Relaxed structures from a DFT study of OH adsorbed on Rh(111) precovered with 7.9 O per nm²

They can include metastable forms and reference structures, such as a clean host or a free molecule. Learned potentials proposed many of the starting structures, and made any amorphous part.

A slab (HO9Rh64), relaxed in rev-vdW-DF2 with the first 32 atoms held:
74
Lattice="10.7803 0 0 -5.3901 9.336 0 0 0 22.5" pbc="T T F"
Rh 0 1.556 6
Rh 2.695 1.556 6
Rh 5.39 1.556 6
Rh 8.085 1.556 6
Rh -1.347 3.89 6
Rh 1.347 3.89 6
Rh 4.043 3.89 6
Rh 6.738 3.89 6
Rh -2.695 6.224 6
Rh 0 6.224 6
Rh 2.695 6.224 6
Rh 5.39 6.224 6
Rh -4.043 8.558 6
Rh -1.348 8.558 6
Rh 1.348 8.558 6
Rh 4.043 8.558 6
Rh 1.347 0.778 8.2
Rh 4.043 0.778 8.2
Rh 6.738 0.778 8.2
Rh 9.433 0.778 8.2
Rh 0 3.112 8.2
Rh 2.695 3.112 8.2
Rh 5.39 3.112 8.2
Rh 8.085 3.112 8.2
Rh -1.347 5.446 8.2
Rh 1.347 5.446 8.2
Rh 4.043 5.446 8.2
Rh 6.738 5.446 8.2
Rh -2.695 7.78 8.2
Rh 0 7.78 8.2
Rh 2.695 7.78 8.2
Rh 5.39 7.78 8.2
Rh 6.749 2.338 10.349
Rh 5.386 4.659 10.345
Rh -1.352 7.005 10.347
Rh 1.347 6.993 10.348
Rh 2.698 0.015 10.385
Rh 5.384 0.008 10.35
Rh 8.095 0.002 10.387
Rh -1.351 2.339 10.378
Rh 1.334 2.327 10.376
Rh 4.046 2.338 10.362
Rh 0.009 4.677 10.391
Rh 2.687 4.669 10.4
Rh 8.081 4.659 10.419
Rh -4.034 6.992 10.372
Rh 4.058 7.005 10.367
Rh 5.384 9.327 10.408
Rh 5.402 1.557 12.546
Rh 2.699 6.24 12.538
Rh 5.419 6.207 12.511
Rh -4.023 8.585 12.548
Rh 1.314 8.561 12.462
Rh 2.712 1.582 12.593
Rh 8.051 1.558 12.642
Rh -1.359 3.925 12.625
Rh -0.015 1.48 12.65
Rh 1.406 3.923 12.679
Rh 4.052 3.919 12.665
Rh 6.742 3.88 12.717
Rh 0.045 6.25 12.744
Rh -2.697 6.257 12.668
Rh 4.064 8.441 12.721
Rh -1.334 8.652 12.744
O 0.01 3.084 13.81
O 9.396 0.704 13.863
O 6.654 2.236 13.896
O 2.759 3.043 13.904
O 5.383 4.804 13.879
O -1.372 5.437 13.889
O -2.792 7.875 13.881
O 0.148 7.896 13.9
O 3.308 7.199 14.263
H 2.574 7.638 14.745

A slab (HO9Rh64), relaxed in rev-vdW-DF2 with the first 32 atoms held:
74
Lattice="10.7803 0 0 -5.3901 9.336 0 0 0 22.5" pbc="T T F"
Rh 0 1.556 6
Rh 2.695 1.556 6
Rh 5.39 1.556 6
Rh 8.085 1.556 6
Rh -1.347 3.89 6
Rh 1.347 3.89 6
Rh 4.043 3.89 6
Rh 6.738 3.89 6
Rh -2.695 6.224 6
Rh 0 6.224 6
Rh 2.695 6.224 6
Rh 5.39 6.224 6
Rh -4.043 8.558 6
Rh -1.348 8.558 6
Rh 1.348 8.558 6
Rh 4.043 8.558 6
Rh 1.347 0.778 8.2
Rh 4.043 0.778 8.2
Rh 6.738 0.778 8.2
Rh 9.433 0.778 8.2
Rh 0 3.112 8.2
Rh 2.695 3.112 8.2
Rh 5.39 3.112 8.2
Rh 8.085 3.112 8.2
Rh -1.347 5.446 8.2
Rh 1.347 5.446 8.2
Rh 4.043 5.446 8.2
Rh 6.738 5.446 8.2
Rh -2.695 7.78 8.2
Rh 0 7.78 8.2
Rh 2.695 7.78 8.2
Rh 5.39 7.78 8.2
Rh 1.346 2.324 10.329
Rh 4.039 2.334 10.33
Rh 6.74 2.336 10.33
Rh -1.349 7.013 10.336
Rh 4.04 6.995 10.341
Rh 5.391 0.007 10.391
Rh 9.43 2.335 10.354
Rh -2.693 4.672 10.41
Rh 0.005 4.665 10.376
Rh 2.699 4.669 10.399
Rh 5.393 4.677 10.406
Rh -4.035 6.994 10.369
Rh 1.342 7.003 10.369
Rh -2.685 9.332 10.421
Rh 2.686 9.327 10.417
Rh 5.389 9.331 10.394
Rh 5.39 1.612 12.546
Rh 0.01 6.242 12.524
Rh -0.007 1.545 12.576
Rh 2.677 1.594 12.581
Rh 8.089 1.577 12.572
Rh 2.66 6.238 12.581
Rh 5.392 6.252 12.605
Rh -4.08 8.653 12.641
Rh 1.386 3.935 12.653
Rh 4.037 3.986 12.672
Rh 6.719 3.959 12.671
Rh -2.684 6.262 12.665
Rh 4.026 8.623 12.657
Rh -1.292 8.719 12.679
Rh 1.291 8.654 12.681
Rh -1.348 3.938 12.77
O 0.055 3.025 13.843
O 5.372 3.095 13.848
O 2.646 7.757 13.826
O -2.685 7.905 13.809
O 8.036 3.029 13.862
O 2.711 3.079 13.86
O -1.243 5.608 13.887
O 5.374 7.769 13.86
O 0 8.767 14.32
H -0.038 7.925 14.826

A slab (HO9Rh64), relaxed in rev-vdW-DF2 with the first 32 atoms held:
74
Lattice="10.7803 0 0 -5.3901 9.336 0 0 0 22.5" pbc="T T F"
Rh 0 1.556 6
Rh 2.695 1.556 6
Rh 5.39 1.556 6
Rh 8.085 1.556 6
Rh -1.347 3.89 6
Rh 1.347 3.89 6
Rh 4.043 3.89 6
Rh 6.738 3.89 6
Rh -2.695 6.224 6
Rh 0 6.224 6
Rh 2.695 6.224 6
Rh 5.39 6.224 6
Rh -4.043 8.558 6
Rh -1.348 8.558 6
Rh 1.348 8.558 6
Rh 4.043 8.558 6
Rh 1.347 0.778 8.2
Rh 4.043 0.778 8.2
Rh 6.738 0.778 8.2
Rh 9.433 0.778 8.2
Rh 0 3.112 8.2
Rh 2.695 3.112 8.2
Rh 5.39 3.112 8.2
Rh 8.085 3.112 8.2
Rh -1.347 5.446 8.2
Rh 1.347 5.446 8.2
Rh 4.043 5.446 8.2
Rh 6.738 5.446 8.2
Rh -2.695 7.78 8.2
Rh 0 7.78 8.2
Rh 2.695 7.78 8.2
Rh 5.39 7.78 8.2
Rh 5.386 -0.001 10.339
Rh 4.041 2.338 10.35
Rh 5.381 4.661 10.333
Rh 2.698 0.014 10.4
Rh 1.344 2.316 10.393
Rh 6.739 2.335 10.382
Rh 9.429 2.335 10.366
Rh -2.685 4.664 10.385
Rh 0.009 4.668 10.392
Rh 2.689 4.671 10.395
Rh -4.033 6.993 10.371
Rh -1.349 7.012 10.365
Rh 1.343 6.989 10.351
Rh 4.06 7.002 10.367
Rh 2.694 9.331 10.376
Rh 5.378 9.327 10.411
Rh 2.7 6.241 12.531
Rh 5.421 6.188 12.536
Rh 1.328 8.556 12.487
Rh 8.008 1.55 12.593
Rh 5.437 1.561 12.569
Rh 6.724 3.848 12.568
Rh -1.399 3.878 12.624
Rh 1.386 3.933 12.633
Rh -2.714 6.225 12.639
Rh -4.051 8.56 12.564
Rh -0.02 1.467 12.661
Rh 2.694 1.586 12.705
Rh 4.067 3.94 12.665
Rh 0.05 6.198 12.706
Rh 4.053 8.449 12.712
Rh -1.334 8.54 12.929
O 9.303 0.738 13.844
O -0.001 3.08 13.798
O 4.162 0.919 13.9
O 2.722 3.195 13.899
O 5.498 4.703 13.867
O -1.387 5.41 13.864
O -2.905 7.77 13.915
O 0.24 7.776 13.921
O 3.318 7.19 14.257
H 2.581 7.614 14.748

A slab (HO9Rh64), relaxed in rev-vdW-DF2 with the first 32 atoms held:
74
Lattice="10.7803 0 0 -5.3901 9.336 0 0 0 22.5" pbc="T T F"
Rh 0 1.556 6
Rh 2.695 1.556 6
Rh 5.39 1.556 6
Rh 8.085 1.556 6
Rh -1.347 3.89 6
Rh 1.347 3.89 6
Rh 4.043 3.89 6
Rh 6.738 3.89 6
Rh -2.695 6.224 6
Rh 0 6.224 6
Rh 2.695 6.224 6
Rh 5.39 6.224 6
Rh -4.043 8.558 6
Rh -1.348 8.558 6
Rh 1.348 8.558 6
Rh 4.043 8.558 6
Rh 1.347 0.778 8.2
Rh 4.043 0.778 8.2
Rh 6.738 0.778 8.2
Rh 9.433 0.778 8.2
Rh 0 3.112 8.2
Rh 2.695 3.112 8.2
Rh 5.39 3.112 8.2
Rh 8.085 3.112 8.2
Rh -1.347 5.446 8.2
Rh 1.347 5.446 8.2
Rh 4.043 5.446 8.2
Rh 6.738 5.446 8.2
Rh -2.695 7.78 8.2
Rh 0 7.78 8.2
Rh 2.695 7.78 8.2
Rh 5.39 7.78 8.2
Rh 2.695 4.67 10.336
Rh -1.335 6.997 10.34
Rh 2.712 0.005 10.387
Rh 8.072 0.002 10.383
Rh -1.344 2.344 10.422
Rh 1.34 2.33 10.365
Rh 4.046 2.333 10.393
Rh 6.738 2.331 10.362
Rh -2.688 4.67 10.368
Rh 0.013 4.662 10.391
Rh 5.393 4.655 10.368
Rh -4.042 7.002 10.355
Rh 1.343 6.995 10.413
Rh 4.036 7.022 10.351
Rh -5.38 9.331 10.357
Rh -0.017 9.334 10.371
Rh -2.733 6.215 12.502
Rh 5.388 6.234 12.542
Rh 5.356 1.563 12.595
Rh 1.384 3.88 12.558
Rh 6.731 3.934 12.562
Rh 2.763 6.269 12.588
Rh -4.047 8.467 12.645
Rh 1.36 8.537 12.644
Rh 4.045 8.545 12.566
Rh 0.004 1.537 12.658
Rh 2.762 1.554 12.661
Rh -1.258 3.935 12.686
Rh 4.111 3.9 12.672
Rh 0.104 6.127 12.692
Rh -1.367 8.524 12.687
Rh 8.076 1.581 12.753
O 1.386 0.741 13.821
O 8.046 3.269 13.841
O 0.048 7.71 13.849
O 9.469 0.652 13.869
O 6.624 0.793 13.859
O 2.681 3.159 13.854
O 4.092 5.549 13.866
O -2.729 7.61 13.883
O -0.505 4.977 14.323
H -1.213 5.432 14.828

A slab (HO9Rh64), relaxed in rev-vdW-DF2 with the first 32 atoms held:
74
Lattice="10.7803 0 0 -5.3901 9.336 0 0 0 22.5" pbc="T T F"
Rh 0 1.556 6
Rh 2.695 1.556 6
Rh 5.39 1.556 6
Rh 8.085 1.556 6
Rh -1.347 3.89 6
Rh 1.347 3.89 6
Rh 4.043 3.89 6
Rh 6.738 3.89 6
Rh -2.695 6.224 6
Rh 0 6.224 6
Rh 2.695 6.224 6
Rh 5.39 6.224 6
Rh -4.043 8.558 6
Rh -1.348 8.558 6
Rh 1.348 8.558 6
Rh 4.043 8.558 6
Rh 1.347 0.778 8.2
Rh 4.043 0.778 8.2
Rh 6.738 0.778 8.2
Rh 9.433 0.778 8.2
Rh 0 3.112 8.2
Rh 2.695 3.112 8.2
Rh 5.39 3.112 8.2
Rh 8.085 3.112 8.2
Rh -1.347 5.446 8.2
Rh 1.347 5.446 8.2
Rh 4.043 5.446 8.2
Rh 6.738 5.446 8.2
Rh -2.695 7.78 8.2
Rh 0 7.78 8.2
Rh 2.695 7.78 8.2
Rh 5.39 7.78 8.2
Rh 5.39 0.013 10.326
Rh 6.747 2.337 10.346
Rh 5.387 4.661 10.347
Rh -1.353 7.006 10.336
Rh 2.698 0.008 10.386
Rh 8.094 0.003 10.388
Rh -1.339 2.332 10.409
Rh 1.335 2.33 10.377
Rh 4.033 2.338 10.386
Rh 8.081 4.645 10.392
Rh 0.008 4.673 10.392
Rh 2.684 4.673 10.398
Rh -4.028 6.994 10.37
Rh 1.345 6.992 10.352
Rh 4.055 7.008 10.378
Rh 5.379 9.33 10.405
Rh 5.392 1.549 12.541
Rh 2.691 6.231 12.544
Rh 5.455 6.247 12.52
Rh 1.303 8.558 12.48
Rh 8.032 1.576 12.628
Rh -1.381 3.937 12.63
Rh 4.06 3.929 12.609
Rh -2.704 6.256 12.561
Rh -3.974 8.481 12.571
Rh -1.307 8.601 12.591
Rh 2.754 1.538 12.696
Rh 1.389 3.933 12.691
Rh 6.733 3.868 12.706
Rh 0.018 6.257 12.738
Rh 4.022 8.436 12.73
Rh -0.022 1.483 12.81
O 1.453 0.595 13.883
O 9.289 0.685 13.88
O 6.634 2.235 13.899
O 2.782 3.137 13.893
O -0.021 3.18 13.852
O 5.373 4.821 13.857
O -1.462 5.516 13.872
O 0.05 7.918 13.886
O 3.3 7.17 14.273
H 2.575 7.601 14.774

A slab (O8Rh64), relaxed in rev-vdW-DF2 with the first 32 atoms held:
72
Lattice="10.7803 0 0 -5.3901 9.336 0 0 0 22.5" pbc="T T F"
Rh 0 1.556 6
Rh 2.695 1.556 6
Rh 5.39 1.556 6
Rh 8.085 1.556 6
Rh -1.347 3.89 6
Rh 1.347 3.89 6
Rh 4.043 3.89 6
Rh 6.738 3.89 6
Rh -2.695 6.224 6
Rh 0 6.224 6
Rh 2.695 6.224 6
Rh 5.39 6.224 6
Rh -4.043 8.558 6
Rh -1.348 8.558 6
Rh 1.348 8.558 6
Rh 4.043 8.558 6
Rh 1.347 0.778 8.2
Rh 4.043 0.778 8.2
Rh 6.738 0.778 8.2
Rh 9.433 0.778 8.2
Rh 0 3.112 8.2
Rh 2.695 3.112 8.2
Rh 5.39 3.112 8.2
Rh 8.085 3.112 8.2
Rh -1.347 5.446 8.2
Rh 1.347 5.446 8.2
Rh 4.043 5.446 8.2
Rh 6.738 5.446 8.2
Rh -2.695 7.78 8.2
Rh 0 7.78 8.2
Rh 2.695 7.78 8.2
Rh 5.39 7.78 8.2
Rh 1.343 2.329 10.334
Rh 4.041 2.333 10.335
Rh 6.739 2.332 10.335
Rh -1.343 7.008 10.335
Rh 4.042 6.995 10.345
Rh 2.687 0.012 10.385
Rh 5.393 0.003 10.375
Rh 8.095 0.007 10.38
Rh 9.429 2.338 10.361
Rh -2.697 4.674 10.414
Rh 0.002 4.662 10.387
Rh 2.696 4.671 10.403
Rh 5.392 4.672 10.408
Rh -4.035 6.994 10.372
Rh 1.336 6.996 10.361
Rh 5.389 9.332 10.396
Rh -0.01 1.534 12.584
Rh 5.386 1.519 12.593
Rh 2.694 1.579 12.578
Rh 8.069 1.552 12.578
Rh 5.389 6.234 12.61
Rh 0.011 6.258 12.575
Rh 2.643 6.26 12.591
Rh 1.292 8.596 12.57
Rh -1.305 8.655 12.582
Rh 1.387 3.929 12.658
Rh 6.71 3.935 12.67
Rh 4.034 3.965 12.67
Rh -2.683 6.272 12.684
Rh 4.012 8.62 12.667
Rh -4.055 8.651 12.655
Rh -1.354 3.923 12.757
O 0.05 3.018 13.837
O 5.367 3.037 13.835
O 5.378 7.746 13.848
O 2.578 7.791 13.847
O -2.617 7.932 13.837
O 8.027 3.019 13.86
O 2.711 3.073 13.862
O -1.256 5.584 13.886
